Relaxed surfaces of SnTi3O8 (P2/m)

Miller indices refer to the conventional cell with roughly a = 4.6 Å, b = 3.0 Å, c = 9.3 Å, beta = 90.2°. A slab's termination, or an adsorbate's site, needn't be the most stable one. Unless it was free, the lattice is the bulk crystal's, which may come from another functional.

A (10-2) slab (32 O, 4 Sn and 12 Ti atoms), relaxed in r2SCAN:
48
Lattice="3.0136 0 0 0 13.138 0 0 0 27.2511" pbc="T T F"
O 1.507 6.579 7.157
O 1.507 0.002 7.397
Sn 0 6.592 8.377
Ti 0 13.112 8.428
O 0 2.019 8.575
O 0 4.44 8.553
O 0 8.717 8.591
O 0 11.136 8.6
Ti 1.507 3.236 8.857
Ti 1.507 9.906 8.94
O 1.507 6.599 9.907
O 1.507 13.125 9.926
O 1.507 3.295 10.672
O 1.507 9.868 10.724
Ti 1.507 13.128 11.735
Ti 1.507 6.652 11.753
O 0 1.24 11.903
O 0 5.378 11.924
O 0 7.894 11.931
O 0 11.817 11.931
Sn 0 3.31 12.119
Ti 0 9.913 12.151
O 1.507 9.852 13.274
O 1.507 3.319 13.399
O 1.507 13.135 13.852
O 1.507 6.602 13.977
Sn 0 0.006 15.133
Ti 0 6.541 15.1
O 0 2.077 15.349
O 0 4.637 15.32
O 0 8.561 15.32
O 0 11.076 15.328
Ti 1.507 3.326 15.516
Ti 1.507 9.802 15.498
O 1.507 6.586 16.527
O 1.507 0.021 16.579
O 1.507 3.329 17.325
O 1.507 9.855 17.344
Ti 1.507 6.548 18.311
Ti 1.507 0.08 18.394
O 0 1.297 18.676
O 0 5.318 18.651
O 0 7.737 18.66
O 0 12.014 18.698
Ti 0 3.342 18.823
Sn 0 9.862 18.874
O 1.507 3.314 19.854
O 1.507 9.875 20.095

A (001) slab (16 O, 2 Sn and 6 Ti atoms), relaxed in r2SCAN with the first 13 atoms held:
24
Lattice="3.0136 0 0 0 4.6388 0 0 0 32.7881" pbc="T T F"
O 1.507 0.951 11.917
Sn 0 0 12.883
O 1.507 3.688 13.849
O 0 1.45 14.374
Ti 1.507 2.323 15.269
O 0 3.23 16.148
O 1.507 0.903 16.64
Ti 0 0.006 17.528
O 1.507 3.748 18.416
O 0 1.421 18.908
Ti 1.507 2.328 19.787
O 0 3.2 20.682
O 1.507 0.963 21.207
O 1.507 0.59 7.304
Ti 0 0.106 8.257
O 1.507 3.549 9.054
O 0 1.331 9.614
Ti 1.507 2.363 10.477
O 0 3.183 11.364
Sn 0 0.019 22.173
O 1.507 3.597 23.083
O 0 1.26 23.749
Ti 1.507 2.418 24.517
O 0 2.954 25.449

A (102) slab (32 O, 4 Sn and 12 Ti atoms), relaxed in r2SCAN with the first 20 atoms held:
48
Lattice="3.0136 0 0 0 13.1209 0 0 0 27.1697" pbc="T T F"
Sn 0 0 11.943
O 1.507 1.355 11.934
Ti 1.507 3.325 11.898
O 1.507 5.299 11.934
Ti 0 6.56 11.943
O 1.507 7.822 11.951
Ti 1.507 9.796 11.988
O 1.507 11.766 11.952
O 0 3.307 13.147
O 0 9.814 13.251
O 0 6.582 13.919
O 0 13.09 14.022
O 1.507 1.92 15.236
Sn 0 3.276 15.227
O 1.507 4.631 15.218
Ti 1.507 6.6 15.182
O 1.507 8.574 15.219
Ti 0 9.836 15.227
O 1.507 11.098 15.235
Ti 1.507 13.072 15.272
O 0 0.069 7.415
O 0 6.512 7.521
O 1.507 8.549 8.447
O 1.507 11.126 8.377
Ti 1.507 0.058 8.47
O 1.507 2.098 8.479
O 1.507 4.494 8.53
Ti 1.507 6.512 8.566
Sn 0 9.849 8.726
Ti 0 3.282 8.782
O 0 0.012 9.892
O 0 6.553 10.029
O 0 3.292 10.606
O 0 9.823 10.717
O 0 6.573 16.452
O 0 13.105 16.563
O 0 9.844 17.141
O 0 3.264 17.277
Sn 0 6.548 18.443
Ti 0 13.115 18.387
Ti 1.507 9.885 18.603
O 1.507 11.902 18.64
O 1.507 1.178 18.691
Ti 1.507 3.218 18.7
O 1.507 7.848 18.723
O 1.507 5.27 18.792
O 0 9.885 19.649
O 0 3.207 19.755
